Relaxed structures: Sc3Mg on amorphous Al2O3

The learned potential PET-MAD made the oxide and the electrode by melting and quenching. DFT then relaxed the atoms toward forces of 0.1 eV/Å.

A periodic stack of oxide and electrode (Al58Mg12O87Sc37), relaxed in r2SCAN:
194
Lattice="10.5 0 0 0 10.5 0 0 0 27.1291" pbc="T T T"
Al 1.288 0.561 0.005
O 9.146 2.675 0.157
Al 2.731 6.419 0.173
O 6.749 6.936 0.419
O 1.093 6.936 0.46
Al 5.075 1.51 0.649
Al 1.894 3.168 0.566
O 9.342 5.958 0.614
Al 8.651 10.37 0.59
O 3.674 2.631 0.674
O 9.155 8.581 0.725
O 0.451 4.132 1.11
O 2.315 9.754 1.138
Al 5.446 6.013 1.211
O 1.211 1.656 1.491
Al 7.684 7.983 1.474
O 7.12 9.604 1.579
O 3.815 6.519 1.653
Al 0.241 5.764 1.794
Al 9.437 2.567 1.947
O 8.786 0.878 2.056
O 6.026 1.564 2.134
O 8.047 3.638 2.525
O 6.066 5.247 2.63
Al 7.177 0.273 2.894
Al 2.318 9.671 2.883
O 1.452 6.299 2.995
O 7.66 7.231 3.066
Al 7.945 5.35 3.17
Al 1.244 1.479 3.28
Al 6.658 2.784 3.267
O 9.686 5.69 3.338
Al 3.122 6.603 3.272
O 10.448 2.705 3.44
O 2.967 0.697 3.509
O 0.681 10.211 3.499
O 3.014 8.315 3.805
O 6.421 9.601 4.203
O 7.425 1.491 4.255
Al 5.436 5.169 4.323
O 5.392 3.373 4.35
O 3.62 5.337 4.385
Al 0.414 6.327 4.46
Al 6.938 7.911 4.521
O 7.349 5 4.822
O 5.568 6.868 4.957
O 1.642 2.138 5.1
Al 0.306 3.289 5.092
O 0.704 7.912 5.237
Al 0.325 9.68 5.154
Al 2.881 0.934 5.285
O 1.027 4.917 5.396
Al 2.65 8.425 5.63
Al 5.629 10.255 5.711
O 4.545 1.183 5.827
Al 8.116 1.496 5.903
O 9.283 2.986 5.944
O 1.954 10.036 5.895
O 9.434 10.452 5.92
Al 5.223 2.818 6.024
Al 2.762 5.096 6.149
O 7.74 7.939 6.086
O 4.433 9.032 6.132
Al 7.969 4.197 6.257
O 3.128 6.885 6.385
Al 4.848 7.363 6.508
O 6.897 2.805 6.567
O 7.058 0.146 6.693
O 4.099 3.966 6.747
Al 8.33 9.416 6.881
O 8.1 5.339 7.547
Al 7.602 7.021 7.901
O 5.797 7.105 7.914
O 8.631 8.488 8.327
Sc 3.797 3.833 8.871
Mg 1.454 5.667 9.19
Sc 8.121 4.558 9.499
Sc 4.853 6.619 9.732
Sc 9.938 8.033 9.864
Mg 6.254 1.811 9.997
Sc 0.521 2.877 10.354
Mg 4.923 9.434 11.088
Mg 3.413 1.741 11.347
Mg 7.46 6.923 11.28
Mg 1.274 10.28 11.305
Sc 8.828 0.414 11.495
Sc 5.633 4.367 11.5
Sc 10.141 5.497 11.794
Sc 2.227 7.37 11.821
Sc 2.69 4.434 12.395
Sc 8.289 3.27 12.62
Sc 5.891 1.204 13.02
Sc 9.998 8.367 13.009
Sc 0.636 2.185 13.188
Sc 4.795 6.847 13.311
Mg 7.021 8.988 13.286
Mg 3.379 9.791 13.568
Mg 7.665 6.019 14.082
Sc 8.494 0.824 14.536
Sc 5.63 3.802 14.462
Mg 3.281 1.952 14.768
Mg 0.107 5.482 14.882
Sc 0.688 10.234 15.061
Sc 3.237 5.01 15.436
Sc 2.162 7.707 15.448
Sc 8.679 8.171 15.908
Sc 5.333 8.84 15.928
Sc 8.252 3.661 16.065
Sc 0.765 2.799 16.33
Sc 5.981 1.326 16.403
Sc 5.963 5.754 17.16
Sc 2.705 0.188 17.254
Sc 9.113 0.532 17.38
Sc 1.654 5.502 17.847
Sc 0.546 8.629 18.031
Sc 3.85 3.141 18.099
Sc 9.083 6.003 18.247
Sc 3.925 7.647 18.473
Sc 7.197 8.558 18.697
Sc 4.96 0.256 19.146
Sc 7.824 2.793 19.053
O 0.305 6.815 19.065
O 5.378 6.04 19.221
Mg 0.709 1.86 19.254
O 2.735 6.08 19.635
O 4.262 3.694 20.048
Al 6.935 5.246 19.959
O 7.903 6.831 20.014
O 6.291 1.568 20.205
Al 1.256 6.536 20.532
O 7.993 9.425 20.53
Al 4.166 5.453 20.587
Al 5.702 3.161 20.946
Al 9.629 4.071 20.884
Sc 2.208 9.768 20.88
Al 4.958 8.702 20.973
Al 7.201 0.336 21.195
O 0.412 5.278 21.436
Al 8.136 7.907 21.38
O 1.781 7.831 21.62
O 5.902 5.014 21.671
O 4.434 7.119 21.677
O 5.669 10.154 21.894
O 3.152 5.093 22.145
O 8.094 1.316 22.215
O 6.764 7.785 22.499
O 4.786 2.497 22.552
O 9.489 3.831 22.73
O 9.201 7.672 22.747
O 2.808 0.332 22.809
Al 4.538 0.655 22.756
Al 2.941 6.859 22.847
Al 5.797 6.331 22.9
Al 3.35 3.684 23.152
Al 0.467 4.807 23.24
Al 8.672 2.407 23.339
O 1.645 3.405 23.539
O 1.255 6.38 23.742
Al 0.077 7.695 23.805
O 3.167 8.416 23.904
O 0.489 9.435 24.034
O 4.412 6.287 24.051
Al 7.78 7.918 24.098
Al 2.208 9.851 24.142
O 5.344 0.709 24.375
O 9.936 1.585 24.351
O 7.023 6.277 24.435
Al 5.601 2.449 24.487
O 7.348 2.674 24.49
O 8.087 9.671 24.55
O 4.187 3.506 24.729
Al 0.667 2.767 24.883
Al 9.679 10.394 24.876
Al 4.429 7.759 24.95
O 5.949 8.554 25.145
O 10.407 4.316 25.227
O 9.528 7.484 25.249
Al 6.435 10.212 25.456
O 2.386 10.273 25.834
Al 6.821 5.773 26.092
O 1.502 2.171 26.252
Al 7.606 2.584 26.328
O 7.805 4.409 26.375
O 7.534 0.708 26.517
O 5.758 2.583 26.466
Al 4.221 3.811 26.494
O 3.601 7.772 26.512
O 10.172 0 26.611
Al 9.556 4.387 26.805
O 5.239 5.223 26.779
O 2.685 4.706 26.896
Al 10.012 7.393 26.909
Al 3.48 9.489 26.987
O 4.938 10.427 27.018

A periodic stack of oxide and electrode (Al58Mg12O87Sc37), relaxed in r2SCAN:
194
Lattice="10.5 0 0 0 10.5 0 0 0 26.6422" pbc="T T T"
O 6.873 2.394 0.211
O 6.771 7.494 0.54
Al 7.964 1.093 0.641
O 2.247 10.009 0.623
O 1.91 2.226 0.804
Al 2.055 8.106 0.959
O 3.958 8.021 1.06
Al 10.118 9.893 1.145
O 10.188 3.142 1.204
O 4.95 3.518 1.187
Al 6.785 4.033 1.161
Al 1.277 4.082 1.399
O 0.311 8.314 1.683
Al 2.127 0.857 1.834
O 8.609 0.179 2.069
O 0.09 5.217 2.307
O 6.506 5.442 2.315
Al 7.03 7.106 2.309
O 2.229 6.99 2.412
O 0.586 0.346 2.45
O 7.706 3.368 2.519
Al 3.996 3.264 2.617
Al 9.432 3.841 2.677
O 2.54 4.22 2.66
Al 0.105 6.924 2.798
O 3.458 1.502 2.92
Al 3.946 7.748 2.858
O 8.698 7.159 3.079
O 5.797 8.13 3.103
Al 9.697 0.751 3.482
Al 2.33 5.6 3.8
O 3.449 9.272 3.78
O 9.801 2.484 3.884
Al 6.827 4.353 3.896
O 5.016 3.749 3.992
O 3.888 6.444 4.154
Al 3.97 0.464 4.25
O 8.767 4.829 4.35
O 0.879 6.493 4.452
O 5.739 0.294 4.59
Al 6.073 9.025 4.627
Al 8.321 6.649 4.811
O 6.661 5.952 4.892
O 9.59 10.345 4.927
O 7.287 2.891 5.23
O 2.434 4.301 5.224
O 7.581 8.431 5.183
Al 9.016 3.295 5.262
Al 5.087 6.487 5.484
Al 4.127 3.845 5.58
Al 3.22 8.942 5.584
O 3.21 0.207 5.836
Al 6.265 1.577 5.822
O 4.884 8.247 5.76
Al 8.994 9.132 5.951
O 9.528 7.314 6.098
O 4.647 2.271 6.174
Al 0.786 6.904 6.175
O 1.934 8.21 6.452
O 10.116 3.53 6.571
Al 1.37 3.937 6.63
O 4.686 5.178 6.555
O 6.811 0.812 7.274
O 1.156 5.597 7.321
Al 3.491 1.353 7.363
O 2.17 2.575 7.354
O 8.742 9.308 7.68
Mg 5.7 5.054 8.262
Sc 8.373 7.249 8.346
Mg 2.288 9.075 8.364
Al 7.024 9.839 8.385
Sc 9.423 3.921 8.509
Sc 6.553 2.004 9.054
Mg 1.313 1.868 9.187
Sc 1.336 6.079 9.404
Sc 9.826 9.811 9.428
Sc 5.315 7.846 9.676
Sc 4.107 0.351 10.301
Sc 7.522 4.759 10.473
Sc 3.651 3.454 10.647
Sc 9.015 1.802 10.843
Sc 1.659 8.723 11.239
Sc 7.059 9.839 11.286
Sc 9.336 7.211 11.358
Sc 0.25 4.232 11.674
Sc 5.254 5.656 12.185
Sc 1.637 1.323 12.271
Sc 6.292 2.458 12.288
Sc 4.44 8.597 12.671
Sc 9.809 9.983 12.95
Sc 2.105 6.33 13.064
Mg 8.14 5.018 13.527
Mg 9.274 2.319 13.823
Sc 3.219 3.64 13.789
Sc 4.274 0.893 13.864
Mg 7.164 7.8 13.933
Mg 10.046 7.267 14.439
Sc 2.029 9.207 14.427
Sc 7.184 0.255 14.611
Sc 0.383 4.493 15.243
Sc 4.684 6.086 15.175
Sc 6.165 3.377 15.292
Sc 1.596 1.511 15.696
Sc 4.826 8.86 15.755
Mg 9.943 9.646 16.164
Sc 7.933 6.148 16.643
Sc 1.835 6.819 16.64
Mg 8.772 2.288 16.791
Mg 4.769 1.183 16.852
Sc 3.099 4 16.866
Sc 7.173 9.263 17.597
Mg 5.179 6.689 18.139
Sc 3.045 9.199 18.273
Sc 10.251 4.646 18.416
Al 2.421 1.58 18.572
Sc 6.765 3.915 18.606
O 4.336 1.432 18.904
Sc 10.328 7.814 18.884
O 7.022 0.054 19.233
O 8.367 8.392 19.224
O 1.843 10.486 19.301
Al 5.362 0.191 19.692
Mg 2.549 5.99 19.655
O 9.75 0.807 20.044
Al 9.02 2.478 19.967
O 5.179 3.888 20.019
Al 8.003 6.533 20.005
O 4.357 9.296 20
Al 8.47 9.999 20.049
O 2.463 2.352 20.235
O 10.409 3.599 20.197
O 4.444 6.55 20.367
Al 4.243 2.481 20.501
Al 0.697 10.417 20.583
O 10.378 8.86 20.861
Al 5.599 5.318 20.967
O 5.401 1.209 21.15
Al 1.391 3.44 21.05
O 7.365 5.043 21.139
Al 4.367 8.072 21.202
O 2.386 4.837 21.361
O 8.456 2.528 21.791
O 8.231 10.088 21.786
O 8.126 7.372 21.857
O 1.218 0.1 22.321
O 4.013 2.855 22.369
Al 8.308 4.224 22.368
O 3.056 8.296 22.383
Al 9.296 8.624 22.363
O 5.498 8.312 22.577
Al 8.104 1.073 22.726
O 0.998 2.831 22.718
Al 3.431 4.494 22.748
O 5.012 5.309 22.717
Al 5.12 1.563 22.831
Al 1.666 9.043 23.093
O 9.726 4.892 23.212
Al 7.036 7.776 23.216
Al 0.652 1.296 23.512
O 0.204 8.194 23.538
O 4.458 0.21 23.652
O 6.655 1.235 23.729
Al 4.185 8.972 23.715
Al 0.692 4.18 23.832
O 9.473 0.775 23.855
O 7.434 4.202 23.912
O 2.257 5.016 24.016
O 8.221 8.865 23.983
Al 5.818 5.026 24.332
O 6.752 6.618 24.533
O 2.578 9.387 24.576
O 4.956 3.629 24.944
Al 8.849 4.578 24.989
Al 5.798 0.134 25.054
O 1.442 1.312 25.079
Al 8.858 10.125 25.149
O 10.251 3.443 25.181
O 5.222 8.915 25.202
Al 0.07 7.649 25.274
O 4.388 6.257 25.538
O 9.384 6.353 25.459
Al 2.684 5.788 25.616
Al 2.778 0.274 25.69
Al 7.73 6.617 26.014
O 1.659 7.284 26.001
O 7.321 10.471 26.021
O 4.464 0.991 26.059
O 9.882 9.04 26.116
Al 5.125 2.62 26.317
Al 0.371 2.238 26.417
O 7.644 4.892 26.444
Al 5.083 7.643 26.413
O 9.639 0.902 26.551
O 1.895 4.695 26.6

A periodic stack of oxide and electrode (Al58Mg12O87Sc37), relaxed in r2SCAN:
194
Lattice="10.5 0 0 0 10.5 0 0 0 26.9652" pbc="T T T"
O 6.008 2.973 0.121
O 8.898 8.669 0.169
O 0.86 1.01 0.254
O 6.147 7.798 0.459
Al 7.082 9.261 0.459
O 6.278 0.413 0.61
O 8.516 2.075 0.619
Al 6.793 6.248 0.757
Al 9.833 7.413 0.984
Al 3.754 6.244 1.2
Al 2.418 1.609 1.301
Al 10.125 1.73 1.261
O 5.335 5.338 1.337
Al 2.275 8.895 1.553
O 8.342 6.603 1.708
Al 7.51 1.122 1.921
O 3.629 2.853 1.923
O 0.831 7.84 1.929
Al 5.319 3.556 1.98
O 2.612 0.026 2.239
O 2.597 5.332 2.244
O 3.547 7.787 2.207
O 7.583 9.768 2.225
O 1.012 2.291 2.377
O 9.275 1.136 2.741
O 6.662 2.526 2.795
Al 1.489 6.478 3.03
O 10.45 5.691 3.252
Al 8.703 5.922 3.253
Al 2.953 3.779 3.35
Al 7.415 8.807 3.647
O 4.693 4.28 3.716
Al 0.123 1.516 3.788
O 8.494 4.311 3.899
O 5.819 8.132 3.9
Al 2.72 0.334 3.974
Al 4.031 7.856 4.019
O 8.457 7.397 4.19
O 3.086 2.016 4.335
O 2.232 7.333 4.407
Al 7.216 3.103 4.511
O 1.015 0.162 4.566
O 1.769 4.494 4.595
Al 10.343 4.464 4.59
O 3.719 9.584 4.709
O 10.465 2.735 4.977
O 7.342 9.608 5.22
O 5.797 1.717 5.322
Al 5.035 4.98 5.336
O 4.705 6.729 5.45
O 8.188 2.019 5.642
Al 4.175 2.185 5.728
O 6.563 4.245 5.768
Al 6.079 8.052 5.755
Al 7.075 0.66 5.947
Al 9.028 7.137 5.901
O 9.916 5.579 5.965
O 10.435 8.237 5.983
Al 1.592 7.465 6.068
O 3.865 3.892 6.231
Al 0.591 9.895 6.16
Al 2.183 4.461 6.334
Al 3.724 9.789 6.526
Al 9.874 2.349 6.649
O 7.395 7.212 6.592
O 2.119 9.073 6.732
O 3.652 0.986 6.905
O 10.196 0.592 7.019
O 2.077 6.095 7.017
O 5.271 9.099 6.992
O 1.043 3.472 7.251
Sc 7.295 3.22 7.529
O 7.194 0.564 7.708
Sc 9.948 4.797 8.018
Sc 7.152 6.732 8.532
Al 6.222 9.735 8.616
Sc 9.021 0.3 8.847
Mg 4.173 1.422 8.827
Mg 2.615 6.259 8.967
Mg 1.709 3.016 9.098
Mg 5.108 4.129 9.617
Sc 9.876 7.453 10.208
Mg 1.561 0.213 10.267
Sc 8.024 4.794 10.56
Sc 6.742 1.658 10.888
Mg 5.044 6.571 11.001
Mg 4.404 9.951 10.966
Sc 10.017 2.484 11.12
Sc 7.213 8.908 11.124
Sc 1.121 5.072 11.409
Sc 2.228 7.89 11.647
Sc 3.413 2.462 11.678
Sc 9.767 10.16 12.019
Mg 7.388 6.676 12.939
Sc 6.138 3.95 13.055
Sc 10.292 7.52 13.256
Sc 9.357 4.598 13.412
Sc 2.193 10.274 13.361
Sc 4.694 8.244 13.504
Mg 3.354 5.345 13.672
Sc 5.313 0.897 13.847
Sc 1.074 2.563 13.848
Sc 8.388 1.793 13.852
Mg 7.509 9.204 14.404
Sc 2.096 7.865 15.303
Sc 10.277 10.115 15.354
Sc 6.066 6.47 15.737
Sc 2.824 1.257 15.978
Sc 4.901 3.59 16.019
Sc 1.179 4.802 15.956
Mg 9.356 7.038 15.953
Sc 8.256 4.157 16.276
Sc 4.643 9.306 16.454
Sc 7.227 1.002 16.585
Sc 10.456 2.037 17.106
Mg 7.525 8.675 17.62
Sc 3.361 6.513 17.78
Sc 1.927 9.641 17.94
Sc 2.825 3.576 18.436
Sc 4.716 1.328 18.45
Sc 10.31 5.743 18.556
Sc 6.277 4.744 18.669
O 9.598 1.727 18.986
Al 8.805 3.312 19.016
Al 8.569 0.322 19.359
O 3.24 6.602 19.846
O 2.18 9.508 20.038
O 9.422 6.821 20.115
O 9.97 4.24 20.21
O 9.893 9.823 20.215
O 6.768 6.052 20.251
O 7.559 3.655 20.371
O 5.049 1.005 20.505
Al 3.404 8.295 20.487
O 5.136 8.72 20.579
Al 0.906 0.041 20.748
O 7.498 0.898 20.734
Al 3.267 2.074 20.711
O 2.615 3.928 20.719
Al 8.402 5.33 20.663
Al 6.381 2.351 20.771
O 1.318 1.78 20.918
Al 6.375 7.537 20.992
Al 9.329 8.339 21.002
Al 6.2 10.168 21.123
Al 0.854 3.713 21.242
O 7.611 8.766 21.167
Al 2.836 5.701 21.394
O 1.122 5.491 21.862
O 3.125 7.612 22.111
O 5.733 2.722 22.442
O 8.643 5.725 22.407
O 3.249 1.524 22.475
O 10.295 7.962 22.525
O 0.863 10.366 22.503
O 6.126 7.223 22.748
O 4.062 5.379 22.77
Al 10.356 6.206 22.817
O 5.693 10.331 22.837
Al 1.502 1.478 22.901
O 0.531 3.047 22.901
Al 4.396 7.114 23.215
Al 4.808 1.421 23.367
Al 5.145 4.104 23.439
Al 7.36 6.216 23.561
Al 0.954 8.921 23.612
O 6.455 4.916 24.188
O 4.192 2.994 24.439
O 0.008 5.364 24.382
O 1.669 7.331 24.536
Al 5.733 9.587 24.457
O 2.33 9.736 24.491
Al 0.279 3.521 24.596
O 4.533 8.195 24.643
O 1.417 1.709 24.756
O 8.447 6.968 24.797
O 5.147 0.674 25.022
O 10.33 9.517 24.968
Al 2.797 2.718 25.432
Al 8.818 8.68 25.363
O 7.212 9.392 25.38
O 9.207 3.595 25.489
Al 2.907 8.28 25.478
O 1.738 4.128 25.612
Al 9.161 5.486 25.68
Al 1.448 5.957 25.695
Al 1.272 0.007 25.752
Al 5.216 1.443 26.605
Al 7.734 3.334 26.595
O 2.948 6.622 26.602
O 3.397 1.657 26.728
O 7.727 5.106 26.737
O 10.436 6.248 26.739
O 2.22 9.247 26.835

A periodic stack of oxide and electrode (Al58Mg12O87Sc37), relaxed in r2SCAN:
194
Lattice="10.5 0 0 0 10.5 0 0 0 26.3379" pbc="T T T"
O 8.604 0.056 0.082
O 8.023 4.962 0.15
O 8.48 2.419 0.416
O 5.716 3.256 0.442
Al 5.293 5.031 0.748
Al 7.66 6.597 0.717
O 5.905 6.67 0.901
O 3.526 5.054 0.977
O 0.842 6.377 1.075
Al 2.45 7.67 1.115
O 4.056 8.548 1.103
O 4.902 0.722 1.18
Al 1 2.035 1.28
Al 7.273 3.327 1.313
Al 3.306 10.209 1.254
O 7.218 8.687 1.55
Al 8.604 0.991 1.683
O 1.72 3.475 1.769
O 2.407 1.113 1.898
O 1.794 9.167 1.875
Al 5.518 8.11 2.014
O 8.651 6.766 2.166
O 10.11 1.838 2.275
O 6.553 4.648 2.341
O 7.117 1.769 2.388
Al 2.315 5.005 2.355
Al 10.333 6.417 2.568
O 2.757 6.749 2.645
Al 5.648 0.883 2.856
O 9.054 10.243 2.865
Al 8.594 8.564 3
Al 2.81 2.394 3.112
O 5.413 9.596 3.162
O 10.322 7.93 3.432
O 3.381 4.061 3.471
O 0.766 5.28 3.518
O 5.309 6.988 3.566
Al 1.206 8.982 3.564
Al 10.438 1.114 3.82
O 4.366 1.705 3.801
Al 6.499 5.588 3.842
Al 3.582 7.119 4.15
O 1.519 2.023 4.281
O 2.614 8.537 4.564
O 7.615 8.505 4.553
O 0.55 10.171 4.665
Al 6.047 9.321 4.794
O 6.248 0.605 5.027
Al 4.011 4.38 5.05
O 7.839 5.926 5.006
O 9.368 1.505 5.144
O 5.717 4.601 5.118
Al 1.223 5.294 5.215
O 3.002 5.824 5.258
Al 4.617 1.486 5.627
O 4.768 8.852 5.948
Al 1.914 2.063 6.041
Al 9.916 0 6.114
O 3.132 0.611 6.065
O 3.559 3.047 6.107
O 7.863 3.126 6.092
O 0.755 3.761 6.063
Al 8.134 7.484 6.051
Al 3.03 9.365 6.101
Al 7.269 1.456 6.245
O 0.498 6.384 6.327
Al 7.188 4.782 6.381
Al 9.658 2.787 6.457
O 9.634 8.736 6.492
O 0.551 1.254 6.981
O 8.354 0.346 7.095
O 5.675 1.824 7.102
Al 0.415 7.804 7.398
O 1.94 8.823 7.375
Mg 5.521 8.314 7.72
Sc 0.022 5.021 7.852
Sc 4.748 3.567 8.068
Sc 8.438 9.293 8.508
Sc 7.182 6.275 8.812
Sc 0.255 1.768 9.046
Mg 5.885 0.953 9.107
Sc 8.136 3.594 9.16
Sc 1.817 9.116 9.5
Mg 2.124 4.244 9.889
Sc 4.095 6.537 9.924
Sc 10.13 6.769 10.117
Mg 3.199 1.553 10.324
Sc 6.184 8.775 10.721
Sc 5.392 3.947 11.065
Sc 8.092 1.154 11.265
Sc 10.06 3.904 11.556
Sc 7.555 6.129 11.896
Sc 9.345 8.903 12.003
Sc 1.836 6.851 12.082
Sc 0.796 1.056 12.15
Mg 3.474 9.429 12.162
Mg 5.199 1.271 12.573
Sc 2.618 3.795 12.828
Sc 4.786 6.525 13.187
Mg 7.58 3.444 13.343
Sc 6.733 9.151 13.722
Mg 9.898 6.252 13.791
Sc 1.046 9.1 14.235
Sc 9.021 0.767 14.348
Sc 2.802 1.249 14.688
Sc 0.196 3.25 14.687
Sc 4.917 3.894 14.823
Mg 2.149 6.041 15.05
Sc 3.883 8.829 15.139
Sc 7.17 6.351 15.362
Sc 5.979 1.098 15.484
Sc 9.083 8.695 15.807
Mg 7.957 3.503 16.238
Sc 2.539 3.476 16.849
Mg 0.627 0.705 16.874
Sc 10.096 5.833 16.902
Sc 4.536 6.225 16.858
Sc 6.285 8.854 17.037
Sc 1.7 8.09 17.533
Sc 3.82 0.397 17.647
Sc 8.055 0.869 17.783
Mg 5.33 3.121 17.846
Al 9.236 8.588 18.394
O 9.294 5.622 18.659
Sc 7.402 6.428 18.913
O 0.458 0.812 19.076
O 8.298 2.015 19.556
O 1.596 8.418 19.577
O 3.241 0.216 19.743
Al 1.527 10.176 19.878
Al 3.995 1.912 20.041
Al 10.022 1.94 20.02
O 8.756 7.956 19.978
O 5.492 3.179 20.208
O 0.158 3.561 20.284
Al 9.783 5.17 20.261
O 6.234 7.543 20.39
O 1.043 5.91 20.537
Al 7.214 3.001 20.559
O 7.922 4.62 20.579
O 3.039 3.289 20.782
Al 2.249 7.26 20.88
Al 1.647 4.287 20.994
O 3.552 5.881 21.144
Al 7.568 8.473 21.144
Al 4.494 4.323 21.245
O 3.72 8.336 21.201
O 9.872 1.181 21.594
Al 4.94 7.054 21.562
O 4.472 1.057 21.732
Al 3.489 10.047 21.657
O 1.655 10.329 21.658
O 5.871 5.43 21.799
O 7.429 10.034 21.8
O 9.435 5.815 21.917
Al 7.673 5.684 22.102
O 7.111 2.208 22.219
Al 8.303 0.864 22.395
O 7.649 7.474 22.637
O 1.198 4.552 22.702
O 1.518 7.474 22.712
Al 0.358 6.138 22.806
Al 0.493 0.561 22.887
Al 5.418 2.002 22.883
O 4.743 3.627 22.95
O 3.637 9.462 23.436
O 5.231 7.004 23.51
O 1.46 1.942 23.605
Al 5.503 5.144 23.672
O 7.356 5.051 23.794
O 9.252 0.726 23.876
Al 0.831 3.515 24.049
Al 2.126 8.591 24.009
Al 6.736 7.735 24.119
O 1.146 10.027 24.234
O 5.323 1.233 24.523
O 10.122 6.026 24.522
O 9.651 3.329 24.562
Al 4.66 10.059 24.7
Al 8.73 4.803 24.887
O 6.185 9.242 25.001
Al 1.981 0.993 25.062
O 4.75 4.966 25.239
O 1.647 4.596 25.257
Al 9.322 1.57 25.435
O 2.075 7.559 25.537
O 7.896 7.585 25.544
O 3.21 2.45 25.694
Al 0.949 6.175 25.677
Al 3.246 4.204 25.792
O 3.248 10.408 25.774
O 0.567 1.501 26.035
Al 4.827 1.884 26.173
Al 7.542 9.227 26.22

A periodic stack of oxide and electrode (Al58Mg12O87Sc37), relaxed in r2SCAN:
194
Lattice="10.5 0 0 0 10.5 0 0 0 26.1279" pbc="T T T"
O 7.846 8.449 -0.002
O 2.128 5.779 0.422
Al 10.27 3.344 0.51
O 7.256 5.678 0.542
Al 0.541 6.328 0.723
O 4.657 1.608 1.121
O 4.44 4.494 1.135
O 1.586 3.174 1.188
O 9.478 1.908 1.385
O 6.938 3.152 1.406
O 3.041 9.553 1.414
O 7.051 0.212 1.541
O 10.174 4.93 1.466
Al 5.269 10.367 1.514
Al 10.342 0.345 1.644
Al 7.63 8.972 1.73
Al 3.063 5.378 1.816
O 5.82 8.612 1.839
Al 5.242 3.108 1.921
Al 7.811 1.723 1.997
O 0.662 7.647 1.956
O 1.318 0.957 2.341
Al 7.376 5.81 2.299
Al 2.225 8.309 2.414
O 9.335 9.557 2.354
O 3.399 7.022 2.477
O 8.162 7.389 2.546
Al 1.71 2.774 2.929
Al 5.045 7.483 2.943
Al 2.851 0.33 3.049
O 4.638 0.136 3.239
Al 9.891 4.716 3.232
O 5.861 5.959 3.199
Al 9.761 7.858 3.177
O 2.515 4.528 3.306
O 8.154 4.54 3.283
O 5.574 3.372 3.618
O 7.761 1.744 3.77
O 0.247 3.29 3.792
O 1.991 9.413 3.821
O 2.79 1.843 4.045
O 10.2 6.227 3.968
Al 7.362 3.351 4.42
O 4.919 8.332 4.43
Al 5.196 4.83 4.573
Al 5.396 9.989 4.717
O 10.041 0.768 4.805
O 10.119 8.435 4.844
Al 2.62 5.085 5.045
O 7.116 9.793 4.964
Al 0.622 9.858 4.958
O 4.057 6.121 5.085
Al 8.204 0.653 5.247
Al 10.387 2.463 5.359
O 8.833 3.295 5.646
O 3.787 3.867 5.666
O 6.53 4.409 5.693
Al 10.296 6.752 5.729
Al 3.15 2.197 5.813
O 1.35 5.773 6
Al 4.499 7.601 5.977
O 1.376 2.519 6.291
O 4.593 9.944 6.31
O 8.901 5.953 6.504
O 1.268 10.021 6.559
Al 8.014 4.428 6.879
O 3.033 7.922 6.897
Mg 7.256 8.933 6.939
O 5.872 7.453 7.029
Al 2.922 9.701 7.155
Sc 5.134 3.778 7.464
Sc 1.833 6.608 7.84
Sc 4.966 0.8 7.907
Sc 10.298 9.437 7.999
Sc 1.744 1.669 8.187
Sc 8.243 1.522 8.293
Sc 9.061 6.546 8.454
Sc 5.745 6.836 8.903
Sc 7.237 4.187 9.776
Mg 2.744 9.706 9.979
Sc 7.803 9.204 10.147
Sc 0.124 4.011 10.193
Sc 10.194 0.629 10.636
Sc 3.653 3.203 10.649
Sc 6.291 1.331 10.695
Mg 0.344 7.794 10.652
Mg 2.793 6.148 10.89
Sc 8.307 6.385 11.799
Mg 5.263 8.456 11.839
Mg 5.46 5.498 11.951
Sc 8.654 2.809 12.318
Sc 3.851 0.545 12.49
Sc 1.145 2.237 12.916
Sc 0.407 5.487 13.147
Mg 2.315 8.2 13.157
Sc 5.687 2.922 13.293
Sc 9.565 8.914 13.335
Sc 6.983 0.011 13.445
Sc 3.235 4.577 13.891
Mg 6.607 7.194 14.507
Sc 8.178 4.428 14.924
Mg 9.258 1.304 15.148
Sc 3.166 1.853 15.185
Sc 4.579 9.521 15.166
Sc 0.67 3.72 15.657
Sc 1.338 9.942 15.685
Sc 10.072 6.883 15.873
Sc 6.096 1.692 16.125
Sc 2.704 6.805 16.081
Sc 7.882 9.214 16.511
Sc 5.711 5.164 16.882
Mg 3.256 3.471 17.521
Mg 8.316 3.215 17.81
Mg 4.926 8.194 17.779
Sc 3.557 0.291 18.037
Al 8.106 6.569 17.964
Sc 0.704 1.472 18.255
Sc 1 8.412 18.317
Sc 0.367 4.955 18.715
O 6.685 5.537 18.709
O 2.375 4.558 18.977
Al 3.264 6.094 18.998
O 4.235 9.3 19.521
O 8.539 2.222 19.575
O 7.326 9.864 19.708
O 0.522 3.13 19.788
Al 8.404 8.375 19.929
O 2.26 7.345 19.978
O 10.216 8.388 19.965
Al 2.333 3.112 20.164
O 0.603 0.727 20.288
Al 7.534 1.014 20.318
Al 6.027 6.064 20.257
O 4.36 5.547 20.373
Al 5.692 9.631 20.515
O 0.064 5.677 20.67
O 5.858 1.091 20.848
Al 9.905 1.976 20.773
O 6.06 7.779 20.796
Al 0.705 7.31 20.95
Al 3.498 8.397 21.073
O 2.981 1.711 21.334
Al 1.74 0.466 21.576
O 8.768 0.711 21.584
O 2.244 4.285 21.642
O 2.014 9.21 21.64
O 8.264 8.393 21.804
Al 4.651 1.875 21.947
Al 0.513 4.493 21.901
O 6.715 5.64 21.902
O 4.665 9.594 22.004
Al 3.707 5.195 22.094
O 10.363 2.87 22.224
O 4.945 3.626 22.199
O 3.627 7.093 22.275
Al 6.95 7.356 22.487
O 0.584 7.335 22.74
Al 8.685 9.86 22.709
Al 6.447 4.215 22.934
O 7.769 3.069 23.06
O 1.145 0.257 23.25
Al 1.292 8.911 23.293
O 10.178 4.956 23.43
O 7.182 10.36 23.55
O 4.899 1.155 23.553
Al 5.441 9.887 23.607
Al 9.565 3.24 23.828
Al 9.781 6.611 23.82
O 5.771 8.063 23.751
O 3.648 5.425 23.908
O 9.832 9.13 23.86
Al 7.567 1.539 23.989
O 7.983 6.799 23.971
Al 4.037 7.209 24.05
O 9.286 1.374 24.238
O 2.698 8.595 24.511
Al 0.432 0.88 24.75
O 6.135 4.572 24.658
O 0.657 2.735 25.062
O 3.82 3.093 25.214
Al 4.927 1.651 25.324
O 6.635 2.122 25.324
Al 4.464 4.879 25.378
Al 6.791 6.999 25.429
O 2.221 0.83 25.537
O 8.939 3.761 25.493
O 10.256 7.143 25.498
Al 9.481 8.776 25.548
O 4.954 6.707 25.602
O 4.83 10.217 25.576
Al 2.283 2.575 25.815
Al 3.08 9.823 25.772
Al 7.25 3.923 25.924
O 10.444 10.179 26.113
